Relaxed structures from a DFT study of a Si dangling bond (backed by three N) near the interface of Si3N4 on the polar faces of GaN

They can include metastable forms and reference structures, such as a clean host or a free molecule. Learned potentials proposed many of the starting structures, and made any amorphous part.

A reaction's end (Ga75H23N146Si50), relaxed in HSE06:
294
Lattice="11.4786 0 0 -0.4415 11.4701 0 -0.2932 -0.2245 23.9293" pbc="T T T"
H 7.257 10.288 0.022
N 10.164 1.232 0.442
N 0.034 6.63 0.533
N 9.188 4.405 0.68
N 6.997 1.963 0.814
N 3.842 2.713 0.834
N 0.767 3.568 0.83
N 6.137 4.978 0.764
N 2.167 8.859 0.848
N 10.542 9.637 0.791
N 4.306 11.085 0.772
N 1.688 0.433 0.859
N 3.061 5.774 0.897
N 8.311 7.357 0.93
N 5.278 8.077 0.92
N 7.423 10.4 1.01
Ga 8.742 2.499 1.251
Ga 9.235 10.973 1.319
Ga 6.533 0.267 1.446
Ga 0.406 1.682 1.357
Ga 5.694 3.171 1.409
Ga 10.955 4.875 1.411
Ga 4.761 6.259 1.428
Ga 1.781 7.03 1.372
Ga 10.14 7.84 1.35
Ga 0.843 10.184 1.399
Ga 3.38 0.9 1.451
Ga 2.585 4.078 1.468
Ga 7.851 5.561 1.456
Ga 3.922 9.336 1.497
Ga 7.009 8.614 1.572
N 0.357 1.743 3.336
N 8.8 2.505 3.269
N 10.97 4.832 3.333
N 10.11 7.846 3.313
N 9.222 10.938 3.3
N 6.536 0.193 3.4
N 3.479 0.947 3.403
N 5.656 3.26 3.37
N 2.572 3.998 3.41
N 7.879 5.549 3.378
N 4.819 6.314 3.394
N 1.693 7.089 3.356
N 3.912 9.364 3.416
N 0.816 10.123 3.37
N 7.008 8.612 3.473
Ga 1.685 0.453 3.985
Ga 10.094 1.237 3.992
Ga 7.015 1.994 3.954
Ga 3.904 2.732 4.029
Ga 0.804 3.509 3.997
Ga 9.214 4.267 3.98
Ga 6.107 5.027 4.023
Ga 3.026 5.804 3.981
Ga -0.051 6.6 4.018
Ga 8.356 7.332 4.02
Ga 2.124 8.861 4.024
Ga 10.532 9.646 3.979
Ga 7.459 10.428 4.01
Ga 5.233 8.083 4.061
Ga 4.347 11.157 4.057
N 7.009 1.985 5.928
N 9.217 4.274 5.932
N 3.023 5.803 5.947
N 10.529 9.646 5.938
N 1.689 0.457 5.959
N 10.094 1.222 5.955
N 3.904 2.741 5.978
N 0.81 3.51 5.953
N 6.118 5.03 5.963
N -0.065 6.581 5.963
N 8.345 7.342 5.96
N 5.228 8.094 5.994
N 2.131 8.873 5.972
N 7.456 10.413 5.961
N 4.345 11.158 6
Ga 6.561 0.208 6.599
Ga 3.447 0.964 6.62
Ga 0.381 1.731 6.621
Ga 8.764 2.491 6.583
Ga 5.675 3.241 6.591
Ga 2.578 4.022 6.598
Ga 10.98 4.787 6.591
Ga 7.886 5.551 6.565
Ga 4.785 6.297 6.599
Ga 1.714 7.083 6.593
Ga 10.105 7.876 6.602
Ga 7.006 8.623 6.577
Ga 3.896 9.37 6.612
Ga 0.81 10.15 6.618
Ga 9.217 10.911 6.611
N 8.759 2.496 8.536
N 5.668 3.235 8.542
N 10.992 4.789 8.542
N 7.881 5.563 8.501
N 4.789 6.286 8.546
N 1.717 7.086 8.535
N 6.997 8.626 8.521
N 6.549 0.193 8.56
N 3.447 0.964 8.576
N 0.389 1.727 8.594
N 2.578 4.017 8.556
N 10.109 7.902 8.551
N 3.893 9.355 8.552
N 0.817 10.147 8.589
N 9.215 10.908 8.571
Ga 9.206 4.299 9.127
Ga -0.054 6.599 9.138
Ga 8.335 7.352 9.12
Ga 5.235 8.08 9.139
Ga 10.087 1.227 9.192
Ga 6.993 1.978 9.186
Ga 3.898 2.749 9.213
Ga 0.834 3.513 9.238
Ga 6.128 5.015 9.156
Ga 3.014 5.798 9.198
Ga 2.134 8.857 9.219
Ga 7.443 10.396 9.188
Ga 4.32 11.139 9.175
Ga 1.707 0.44 9.278
Ga 10.546 9.678 9.282
N 8.343 7.374 11.035
N 10.063 1.241 11.132
N 9.199 4.337 11.051
N 6.142 4.98 11.107
N 3.005 5.801 11.143
N -0.061 6.632 11.057
N 5.246 8.042 11.076
N 4.28 11.088 11.111
N 6.993 1.96 11.154
N 3.896 2.755 11.168
N 0.829 3.527 11.233
N 2.145 8.83 11.176
N 7.429 10.392 11.158
N 1.717 0.425 11.258
N 10.553 9.74 11.316
Ga 6.476 0.155 11.715
Ga 8.774 2.562 11.695
Ga 10.961 4.865 11.65
Ga 7.872 5.619 11.713
Ga 4.798 6.246 11.704
Ga 10.09 7.894 11.73
Ga 6.997 8.583 11.703
Ga 3.93 9.277 11.745
Ga 0.354 1.71 11.842
Ga 5.666 3.214 11.772
Ga 1.673 7.05 11.814
Ga 3.49 0.96 11.857
Ga 2.605 4.051 11.919
Ga 9.127 10.999 11.861
Ga 0.928 10.102 12.004
H 3.745 1.111 13.442
H 0.212 1.518 13.385
N 6.107 0.009 13.549
N 8.945 2.947 13.547
N 10.796 5.193 13.584
N 8.084 5.767 13.628
N 5.015 6.088 13.6
N 9.991 7.81 13.626
N 6.979 8.269 13.591
N 1.394 7.128 13.737
N 4.054 8.669 13.739
N 2.947 4.273 13.797
N 9.025 -0.003 13.936
N 5.574 3.124 13.87
H -0.017 4.531 14.006
N 1.564 9.811 13.956
H 6.543 3.378 14.089
Si 9.155 4.567 14.075
Si 8.396 7.407 14.147
H 4.262 9.602 14.123
Si 5.492 7.597 14.19
Si -0.224 6.831 14.26
Si 4.55 4.638 14.357
H 0.453 2.652 14.46
Si 2.379 8.333 14.477
H 9.321 10.972 14.485
Si 5.606 1.333 14.581
Si 6.96 11.179 14.62
Si 8.84 1.714 14.711
N 0.555 3.394 15.154
N 7.26 1.372 15.284
Si 2.176 3.907 15.269
Si 0.897 10.594 15.251
N 1.525 0.8 15.507
N 9.206 4.319 15.74
N 10.674 10.645 15.673
N 3.366 2.737 15.843
N 4.659 0.463 15.9
N 10.104 1.833 15.904
N 5.69 7.643 15.901
N 8.464 7.85 15.852
N 6.587 10.17 15.922
N -0.397 6.779 16.008
N 4.698 4.826 16.087
Si 10.615 3.456 16.168
N 2.802 8.038 16.166
Si -0.096 0.801 16.278
Si 3.023 1.175 16.277
H 9.045 5.105 16.354
N 1.945 5.25 16.401
Si 7.034 8.584 16.432
Si 9.801 7.577 16.893
Si 4.375 7.925 16.895
N 1.286 10.022 16.89
Si 5.271 10.863 16.913
Si 4.53 3.336 16.98
H 6.409 2.044 17.058
Si 0.486 5.746 17.148
Si 3.44 5.388 17.201
Si -0.365 10.194 17.293
N 4.244 9.574 17.516
N 11.065 4.21 17.608
Si 2.51 9.16 17.591
N 5.685 2.349 17.713
H 6.805 6.047 17.84
N 2.592 1.353 17.923
N 10.298 8.911 17.929
N -0.143 0.31 17.999
N 9.395 6.427 18.085
N 4.06 6.695 18.094
N 7.083 8.766 18.146
N 6.844 0.117 18.168
N 3.498 3.998 18.2
H 2.045 0.613 18.333
N 0.593 6.747 18.576
H 8.739 2.138 18.677
Si 7.925 5.988 18.794
Si 2.675 2.725 18.937
Si 7.368 10.359 18.87
Si 10.06 3.887 19.045
Si 5.902 1.275 19.145
N 9.652 2.206 19.116
N 8.354 4.423 19.334
N 2.108 8.841 19.324
Si 10.367 0.682 19.415
Si 10.562 6.511 19.37
N 8.977 10.672 19.491
Si 10.104 9.295 19.628
Si 6.502 8.122 19.71
Si 4.274 6.274 19.813
N 4.98 -0.067 19.945
Si 1.595 7.26 19.921
N 1.3 3.027 19.961
N 3.814 2.29 20.122
N 10.929 4.976 20.07
N 5.425 4.901 20.173
N 2.554 5.852 20.244
N 7.494 6.855 20.244
N 9.887 7.773 20.309
N 4.894 7.926 20.255
N 6.641 9.751 20.309
N 6.396 2.477 20.357
Si 7.111 4.041 20.434
N 2.139 0.317 20.498
Si 1.124 4.656 20.602
N -0.027 9.887 20.575
Si 1.718 10.061 20.563
Si 3.774 0.726 20.797
Si 4.896 3.362 20.754
Si 4.787 9.744 20.788
Si 1.133 1.6 21.048
N 10.993 0.932 21.134
H -0.384 10.698 21.093
N 0.682 7.355 21.528
Si 8.687 7.369 21.464
H 0.138 8.215 21.478
N 3.143 9.895 21.653
Si 7.263 10.089 21.909
N 8.374 0.274 22.15
N 7.371 4.286 22.171
N 0.776 4.829 22.314
N 8.197 8.737 22.318
N 4.522 3.631 22.413
N 9.543 6.022 22.356
N 5.532 10.145 22.391
H 7.572 0.816 22.49
N 4.076 0.935 22.471
Si 9.811 1.253 22.502
N 1.68 2.301 22.532
N 10.128 3.029 22.522
H 3.427 7.5 22.474
H 5.531 6.108 22.561
Si -0.17 6.232 22.634
Si 8.975 4.39 22.834
H 3.259 6.857 22.815
Si 5.799 4.71 22.941
Si 4.057 10.826 22.95
Si 3.431 2.402 23.042
Si 0.384 3.351 23.037
H 10.183 9.398 23.702
H 5.018 7.897 23.832
H 1.929 8.634 23.758
H 7.964 7.294 23.85
